Relaxed structures: amorphous As40Ge10Se50

A learned potential made each cell by melting and quenching, and DFT then relaxed it at 0 K.

A cell of the glass, with its volume free (As40Ge10Se50), relaxed in r2SCAN+rVV10:
100
Lattice="14.2499 0 0 0 14.2499 0 0 0 14.2499" pbc="T T T"
Se 13.969 10.778 0.264
Se 0.691 2.912 0.358
As 8.941 10.915 0.428
As 4.94 0.12 0.678
Se 13.932 6.558 0.926
Se 6.741 11.555 1.038
As 10.117 13.068 1.043
Se 3.734 2.179 1.086
Ge 0.905 12.685 1.158
As 11.559 6.215 1.342
As 7.274 0.613 1.398
Se 4.926 8.08 1.433
As 2.915 11.686 2.261
Se 13.567 14.006 2.337
Se 9.442 9.455 2.388
As 5.348 5.942 2.525
As 6.962 2.798 2.597
As 0.298 3.806 2.616
As 11.944 12.215 2.557
Se 9.418 2.837 2.689
Se 1.988 5.471 3.12
Se 7.661 6.187 3.267
Se 1.612 9.968 3.396
Se 5.203 9.188 3.514
As 6.614 13.774 3.487
Se 12.687 8.388 3.644
As 7.603 10.44 3.595
Se 1.56 2.126 3.854
As 3.352 3.706 4.103
As 8.784 12.704 4.078
Se 3.184 13.011 4.264
Se 11.055 13.477 4.437
Se 6.445 1.637 4.632
As 4.639 7.082 4.677
Se 9.614 3.743 4.832
As 0.059 7.802 5.345
As 10.89 8.126 5.279
Ge 2.327 11.074 5.383
As 6.965 6.72 5.51
As 12.457 2.486 5.8
Se 7.915 9.776 5.95
As 10.089 1.684 6.028
As 12.474 6.401 6.201
Se 6.468 4.485 6.414
Se 13.829 0.573 6.457
As 3.184 4.288 6.537
Se 11.329 10.137 6.482
As 8.453 12.111 6.471
Se 4.077 9.962 6.567
Se 0.574 11.692 6.838
Ge 13.608 9.613 6.881
Se 6.287 13.053 6.913
Se 3.532 1.94 7.135
Se 0.802 4.264 7.07
Ge 1.191 1.964 7.567
As 12.131 3.408 8.138
Se 9.822 2.701 8.211
As 5.527 5.169 8.564
Se 10.157 7.05 8.635
Se 6.399 7.461 8.609
As 12.555 6.659 8.684
As 3.103 10.159 8.787
Se 13.765 8.732 9.052
As 6.516 12.001 9.093
As 12.723 1.289 9.324
As 9.766 13.622 9.647
Se 0.82 1.526 9.841
Se 2.695 6.839 9.844
Ge 4.546 8.389 9.815
As 4.137 12.214 9.774
Se 7.129 3.992 9.938
As 7.344 14.207 9.932
Se 9.731 11.38 10.568
As 9.539 7.837 10.831
Se 13.337 12.073 10.75
Se 11.967 2.338 11.378
Se 3.534 3.185 11.415
Se 0.027 5.148 11.438
Ge 2.405 5.276 11.613
As 6.579 5.532 11.714
Ge 10.478 0.532 11.778
Se 5.581 9.197 11.801
Se 2.201 9.981 11.872
As 9.014 5.735 12.044
Se 11.701 7.608 11.953
As 4.282 11.214 12.08
As 11.516 11.239 12.149
As 7.423 13.832 12.368
Se 5.174 0.356 12.533
Ge 0.655 11.678 12.486
Se 8.602 1.679 12.654
Se 1.632 13.668 13.315
As 11.65 13.345 13.394
Ge 4.257 3.735 13.611
Se 6.561 4.197 13.74
Ge 13.702 4.684 13.698
Se 3.121 5.85 13.808
Se 8.611 7.121 13.997
Se 11.403 4.301 14.123
As 10.806 8.111 14.139

A cell of the glass, with its volume free (As40Ge10Se50), relaxed in r2SCAN+rVV10:
100
Lattice="14.2821 0 0 0 14.2821 0 0 0 14.2821" pbc="T T T"
Se 11.149 11.386 0.041
As 10.863 8.967 0.115
Se 8.465 8.834 0.233
As 0.493 10.3 0.547
Se 7.528 0.09 0.87
Ge 2.558 13.263 1.049
As 7.882 11.939 1.127
Se 0.409 14.252 1.208
Se 3.698 4.296 1.29
As 9.366 5.119 1.352
Se 12.989 3.917 1.523
As 4.878 7.788 1.542
As 7.086 4.084 1.579
As 2.38 7.94 1.617
As 11.129 2.293 1.717
As 1.597 5.488 1.735
Se 13.17 7.926 2.511
As 5.307 5.6 2.584
As 11.105 9.169 2.604
Se 6.611 11.249 3.053
Se 3.337 12.651 3.192
Se 10.045 3.813 3.288
Se 5.324 1.647 3.426
Se 10.224 7.201 3.673
Se 2.27 8.871 3.849
Se 14.228 11.568 3.79
As 11.955 12.418 3.853
Se 1.698 1.656 4.191
Se 1.853 5.518 4.172
Ge 14.205 9.223 4.217
Se 8.707 0.195 4.261
As 8.645 10.914 4.34
As 3.658 0.288 4.567
Se 12.596 0.355 4.633
As 7.976 7.199 4.631
As 5.224 3.342 5.091
Ge 2.713 3.521 5.24
Se 4.944 7.963 5.61
Ge 10.517 0.525 5.752
As 7.963 12.769 5.843
Se 7.926 9.249 5.909
Se 11.554 11.343 5.976
Se 13.34 8.022 6.124
As 8.35 3.61 6.27
Se 4.875 11.526 6.299
Se 9.123 5.92 6.397
As 2.908 7.032 6.443
Se 10.569 2.718 6.767
Se 5.532 2.009 7.106
Se 1.13 12.702 7.139
As 2.324 9.293 7.225
As 10.103 12.813 7.204
As 5.912 5.572 7.487
Se 2.204 3.794 7.57
As 2.776 0.095 7.73
As 4.669 9.677 7.829
As 13.349 9.304 8.182
As 4.881 13.019 8.213
As 6.966 3.49 8.375
As 3.565 5.579 8.403
Se 12.171 5.645 8.404
Se 8.32 0.506 8.677
As 12.353 0.625 8.749
As 9.881 8.581 8.938
Se 6.508 7.085 9.31
As 1.17 8.582 9.263
As 8.814 6.387 9.545
Ge 0.782 12.55 9.479
Se 13.714 2.379 9.694
As 12.105 7.713 9.673
Se 4.043 11.385 9.698
Se 7.603 11.081 9.851
Ge 10.247 1.047 10.012
Se 2.106 0.173 10.066
Se 12.812 13.003 10.141
Ge 12.171 4.101 10.227
Ge 7.865 13.343 10.535
Se 9.976 3.295 10.664
As 1.298 10.54 10.787
As 9.53 10.049 10.896
Se 5.927 0.174 11.34
As 13.334 9.905 11.709
Se 9.792 13.817 11.826
Se 9.109 6.476 11.941
Se 12.829 5.298 12.189
As 7.939 8.54 12.157
As 0.418 0.511 13.116
Se 12.398 1.318 13.105
Se 1.365 2.765 13.098
Se 0.344 8.496 13.223
As 4.357 4.889 13.272
As 13.321 11.738 13.356
Ge 13.424 3.434 13.535
Se 6.45 3.818 13.51
Se 4.739 7.245 13.494
Ge 5.874 13.759 13.595
Se 6.234 11.418 13.707
Se 2.562 11.303 13.998
Se 3.843 0.609 14.187
Se 9.737 3.127 14.22

A cell of the glass, with its volume free (As40Ge10Se50), relaxed in r2SCAN+rVV10:
100
Lattice="14.2506 0 0 0 14.2506 0 0 0 14.2506" pbc="T T T"
As 5.937 12.873 0.108
As 11.619 2.192 0.152
Se 13.892 1.448 0.275
Se 11.26 12.784 0.477
Se 7.911 2.868 0.6
As 9.165 9.06 0.675
As 8.444 6.687 0.872
Se 4.317 4.2 1.089
Se 11.311 8.922 1.598
Se 7.868 12.859 1.617
Se 0.564 10.645 1.676
Se 13.534 4.17 1.982
Ge 2.699 9.641 1.992
Ge 6.068 2.944 2.097
As 6.51 7.15 2.388
As 1.914 6.188 2.466
Se 4.185 11.481 2.464
As 11.51 14.013 2.54
As 9.797 5.72 2.733
As 7.635 9.37 2.739
Se 5.138 0.866 2.814
As 13.8 6.246 3.188
As 13.898 13.801 3.354
As 7.234 14.101 3.543
Se 2.106 2.484 3.7
As 10.982 7.717 3.657
Se 2.823 8.06 3.752
Se 10.318 12.328 3.797
As 0.628 11.564 3.924
As 13.882 2.834 3.982
As 5.593 10.444 4.072
Se 6.714 3.873 4.17
As 7.795 6.042 4.212
As 2.545 4.692 4.455
Se 9.138 9.059 4.547
Se 11.169 3.661 4.966
Se 6.395 12.396 5.12
As 0.156 4.925 5.234
Se 13.268 10.348 5.282
Ge 11.867 12.22 5.624
Se 13.093 14.24 5.559
Se 2.837 13.831 6.048
Se 2.975 10.354 6.273
As 9.246 0.94 6.655
Se 0.808 7.666 6.728
As 8.566 3.348 6.834
Se 6.651 9.139 6.94
Se 4.935 3.444 6.96
As 12.11 4.09 7.058
Se 11.523 6.481 7.063
Se 4.01 6.702 7.402
Se 7.058 0.34 7.514
As 3.77 12.23 7.595
Se 1.317 2.959 7.791
Se 10.898 12.103 7.787
Ge 1.991 0.706 7.937
As 10.892 9.699 7.886
As 2.612 8.64 7.991
As 7.573 10.86 8.291
As 6.717 2.589 8.363
Ge 13.324 7.269 8.354
Ge 5.921 7.542 8.529
As 10.246 3.593 8.644
Se 7.695 5.944 8.637
Se 10.607 1.203 8.678
As 3.474 3.353 8.884
Se 0.366 13.526 8.954
Se 3.815 0.996 9.437
As 1.902 11.784 9.395
Se 12.693 9.296 9.455
As 9.082 9.383 9.566
Se 13.975 5.59 9.89
As 5.723 10.891 9.917
As 1.738 6.857 10.329
Se 5.48 8.581 10.632
Ge 8.236 5.661 10.944
Se 9.566 11.091 11.193
Se 8.593 3.311 11.278
Se 10.205 6.875 11.436
Se 1.022 8.741 11.611
Se 2.869 12.426 11.551
Se 12.415 14.113 11.569
Ge 7.279 11.499 11.726
As 1.725 0.254 12.049
Se 5.099 2.351 12.023
As 11.921 3.686 12.397
As 2.783 5.879 12.41
Se 7.062 13.742 12.357
Se 6.409 5.97 12.451
Se 1.567 3.851 12.777
Ge 6.858 3.653 12.866
As 10.632 0.269 13.129
As 14.002 13.582 13.284
As 10.687 5.54 13.416
Se 13.06 5.554 13.43
Ge 3.456 2.704 13.685
As 1.422 7.525 13.714
Se 6.265 10.56 13.675
Se 2.815 0.482 14.248
Se 3.45 8.707 14.225

A cell of the glass, with its volume free (As40Ge10Se50), relaxed in r2SCAN+rVV10:
100
Lattice="14.2359 0 0 0 14.2359 0 0 0 14.2359" pbc="T T T"
Se 12.27 10.955 0.201
Se 14.075 5.6 0.508
Se 13.093 0.629 0.654
As 8.586 4.977 0.897
As 4.754 7.698 0.889
Se 9.019 1.48 1.107
As 7.143 8.287 1.186
Ge 11.86 5.588 1.293
Se 5.291 11.636 1.302
Se 5.72 2.489 1.437
As 0.841 9.146 1.42
Se 11.302 7.894 1.46
As 1.71 12.721 1.506
Se 1.735 2.692 1.586
Ge 13.972 11.296 1.852
As 1.215 6.338 2.399
As 14.041 1.625 2.62
As 10.889 12.385 2.672
As 7.323 1.223 2.788
Se 3.897 8.588 2.969
Se 11.542 4.207 3.221
As 7.12 6.848 3.216
Ge 1.831 4.185 3.459
As 1.177 13.901 3.57
Se 3.322 0.759 3.712
As 8.864 11.297 3.838
Se 10.301 0.128 3.933
Se 8.403 3.057 3.91
Se 12.772 11.547 3.925
Se 13.908 7.17 3.998
Se 4.123 4.461 4.122
As 9.411 7.246 4.144
As 5.91 8.726 4.314
Ge 13.076 5.083 4.804
Se 9.755 9.482 5.11
Se 1.94 9.987 5.175
As 5.827 12.9 5.243
Se 0.488 3.395 5.276
Se 6.955 3.372 5.748
As 9.547 12.845 5.678
As 4.068 0.367 5.987
Ge 3.919 5.718 6.142
Se 8.6 6.814 6.395
Se 5.078 7.779 6.357
Se 7.571 13.981 6.482
Se 12 5.703 6.83
Se 1.673 6.178 6.821
Ge 3.197 11.098 6.877
Se 5.54 11.153 6.863
Ge 1.472 8.517 6.979
Se 2.336 13.307 7.008
As 10.732 3.674 7.115
As 8.366 4.582 7.212
Se 13.369 8.705 7.5
Se 4.668 4.317 7.94
Se 10.483 0.7 8.539
As 12.468 13.564 8.645
Se 2.755 9.604 8.676
As 13.783 10.64 8.835
As 11.384 11.336 8.935
As 7.064 6.68 9.139
Se 7.833 8.944 9.237
Se 4.655 14.221 9.292
Se 1.134 1.304 9.553
As 10.607 4.165 9.588
As 3.609 5.669 9.668
As 10.088 8.124 9.703
Se 7.625 2.209 10
Se 7.859 12.396 10.198
As 13.087 4.307 10.312
As 0.482 7.398 10.324
As 9.944 1.922 10.582
As 9.094 6.018 10.607
Ge 6.591 0.117 10.654
As 13.458 0.503 10.728
Se 5.336 6.93 10.769
As 2.96 0.444 10.991
As 3.676 3.584 11.056
Se 12.627 6.546 11.109
Se 14.19 9.643 11.054
Se 2.223 12.41 11.067
As 11.334 11.223 11.396
Se 10.222 9.138 11.9
As 9.511 12.934 11.859
Se 5.461 10.419 12.119
As 0.148 12.823 12.144
Se 2.053 6.906 12.168
Se 13.21 3.252 12.341
As 2.073 4.47 12.718
Se 5.939 0.144 12.939
Se 4.457 4.421 13.136
Ge 6.41 12.1 13.499
Se 7.718 6.685 13.694
Se 1.941 10.121 13.747
Se 10.613 4.431 13.878
Se 8.727 11.804 13.859
As 0.992 0.112 13.957
As 7.499 2.96 14.12
As 13.074 8.632 14.173
Ge 4.309 9.911 14.168

A cell of the glass, with its volume free (As40Ge10Se50), relaxed in r2SCAN+rVV10:
100
Lattice="14.2949 0 0 0 14.2949 0 0 0 14.2949" pbc="T T T"
Se 4.301 10.164 0.05
As 10.443 13.682 0.188
As 6.083 13.119 0.353
Se 0.051 1.155 0.522
Ge 1.013 3.326 0.557
As 6.532 9.364 0.58
Se 9.023 1.276 0.829
Se 9.98 9.985 0.817
As 6.236 6.858 1.015
As 8.945 12.051 1.353
Se 3.976 6.784 1.714
Se 13.328 10.648 2.04
As 11.825 3.665 2.116
Se 11.732 13.974 2.207
As 11.745 6.189 2.341
Se 1.846 12.717 2.334
Ge 1.072 0.608 2.618
Se 5.584 13.585 2.638
As 1.522 4.041 2.805
Se 2.884 2.097 3.044
Se 6.607 9.924 2.958
Se 13.811 7.128 3.085
As 4.621 11.388 3.094
As 11.295 10.13 3.204
Se 9.877 3.706 3.507
As 10.303 12.462 3.453
Se 8.796 7.374 3.554
Ge 13.624 3.26 3.774
As 0.263 11.607 3.868
Se 1.736 9.692 4.199
Se 13.884 0.993 4.472
As 10.483 5.882 4.453
Se 6.728 1.808 4.933
Se 5.793 5.378 4.905
Se 2.47 5.968 4.928
Ge 0.144 6.311 5.24
As 8.92 0.802 5.335
As 7.223 7.427 5.36
Se 4.721 11.938 5.447
Se 12.457 10.142 5.593
Se 13.091 4.446 5.783
As 9.039 11.227 5.875
Ge 2.976 10.462 6.088
Se 7.952 13.248 6.573
Se 3.98 1.117 6.914
Se 1.014 13.356 6.862
Se 8.684 6.389 6.989
As 5.575 4.719 7.143
Ge 2.574 6.927 7.092
Se 4.158 8.662 7.12
Se 9.381 2.289 7.222
Ge 6.999 2.56 7.17
Se 7.441 9.937 7.154
Se 0.281 7.601 7.266
As 11.097 10.987 7.323
Se 11.257 13.416 7.456
As 1.414 11.201 7.842
Se 1.723 3.849 7.987
Se 13.186 1.97 8.074
Ge 13.421 13.907 8.242
As 6.785 6.465 8.437
As 5.692 0.965 8.56
As 3.517 5.21 8.627
As 2.503 1.686 8.829
Se 9.849 4.617 9.466
As 7.856 9.559 9.48
Se 10.069 8.755 9.777
Se 4.725 10.441 9.887
As 2.706 11.769 9.948
Se 13.095 5.088 10.032
Se 4.444 2.397 10.1
As 7.537 4.728 10.106
As 8.118 11.953 10.16
Ge 13.108 2.706 10.339
As 13.366 11.069 10.387
Se 13.958 13.422 10.494
As 1.257 9.934 10.798
As 11.1 5.68 11.216
Se 0.903 2.179 11.39
As 5.174 13.686 11.412
As 6.156 11.422 11.627
Se 11.307 1.912 11.662
Se 7.252 0.635 11.855
Se 9.724 11.688 11.927
As 1.553 4.464 11.961
As 7.924 6.207 12.061
Se 4.148 7.085 12.088
As 9.829 9.244 12.194
Se 12.191 8.686 12.493
As 12.906 10.961 12.827
As 11.05 3.916 13.012
As 5.752 5.653 13.17
As 1.075 10.59 13.182
Se 8.66 4.289 13.377
Se 4.028 13.833 13.502
Se 3.046 3.535 13.631
Se 14.083 4.928 13.578
Se 0.936 8.331 14.025
Ge 3.279 8.035 14.13
As 6.825 1.159 14.179

A cell of the glass, with its volume free (As40Ge10Se50), relaxed in r2SCAN+rVV10:
100
Lattice="14.354 0 0 0 14.354 0 0 0 14.354" pbc="T T T"
Se 1.934 5.002 0.041
Ge 9.405 12.419 0.055
As 10.492 5.244 0.344
As 2.329 9.102 0.25
As 9.826 1.923 0.498
Se 4.921 12.057 0.828
Se 13.518 0.606 0.943
As 13.539 9.707 0.869
Se 12.508 4.115 1.171
Se 11.134 7.429 1.205
As 4.598 8.929 1.233
Se 8.595 10.536 1.24
As 1.251 11.152 1.189
As 0.658 7.813 1.538
Se 8.953 14.221 1.476
Se 4.937 6.66 1.921
As 11.815 1.927 2.012
Se 6.88 3.412 2.121
As 7.103 7.557 2.661
Se 3.254 2.045 2.984
Se 11.685 12.059 3.022
Ge 0.292 4.862 3.2
Se 9.749 4.716 3.276
As 12.973 10.006 3.294
Se 6.189 14.2 3.395
Ge 11.192 6.592 3.481
Se 0.965 10.647 3.545
Ge 4.766 3.972 3.566
Ge 7.164 1.977 3.921
Se 2.328 5.769 4.334
As 8.077 6.036 4.423
Se 6.26 9.052 4.355
Se 9.48 1.801 4.519
Se 13.298 6.555 4.462
Se 14.078 2.841 4.556
Se 3.982 11.925 4.683
Se 9.689 7.823 4.859
As 9.156 13.847 5.135
As 3.141 1.444 5.261
As 11.363 12.654 5.321
Se 1.122 14.343 5.258
As 5.022 14.014 5.46
Se 5.886 2.915 5.66
As 5.364 7.425 5.916
Se 9.658 10.97 5.988
Ge 2.186 12.446 6.135
As 3.205 8.616 6.34
As 1.81 6.523 6.508
As 13.968 3.887 6.663
Se 0.431 10.852 6.672
Se 11.653 3.489 7.047
Se 3.48 4.916 7.299
Se 9.28 0.106 7.492
Se 6.597 8.217 7.819
As 5.683 10.525 7.848
Se 12.215 8.399 7.92
Se 13.678 0.164 7.96
Ge 9.272 12.181 8.008
Se 3.472 12.859 8.151
As 0.625 2.188 8.252
Se 8.939 5.815 8.431
As 2.891 8.425 8.787
As 10.138 9.309 8.823
As 1.084 10.15 8.829
As 11.937 4.431 9.226
Se 7.377 11.442 9.271
As 4.125 5.648 9.485
Se 10.948 11.491 9.548
As 9.583 3.765 9.601
Se 6.061 4.079 9.605
As 13.331 8.964 9.93
As 4.746 9.557 9.938
As 1.935 12.252 9.881
As 12.455 0.616 9.967
As 13.57 2.806 10.245
Se 14.25 6.829 10.295
As 8.277 6.868 10.519
Se 2.366 4.566 10.702
Se 3.685 0.975 10.805
Se 10.111 8.367 11.04
Ge 5.447 2.568 11.264
Se 3.429 11.101 11.333
Se 7.296 1.136 11.489
Se 13.993 13.929 11.611
As 9.095 4.832 11.807
As 5.629 13.749 11.88
As 1.101 7.758 12.22
Se 11.289 5.526 12.424
As 2.995 6.066 12.497
Se 7.843 12.225 12.523
Se 10.685 1.334 12.717
As 2.557 2.002 12.808
Se 4.627 3.17 13.429
Se 5.76 8.864 13.414
Ge 12.429 14.216 13.353
Se 11.549 11.998 13.564
As 14.32 6.399 13.986
Se 2.745 0.05 14.171
Ge 6.713 10.875 14.158
As 5.156 14.342 14.321
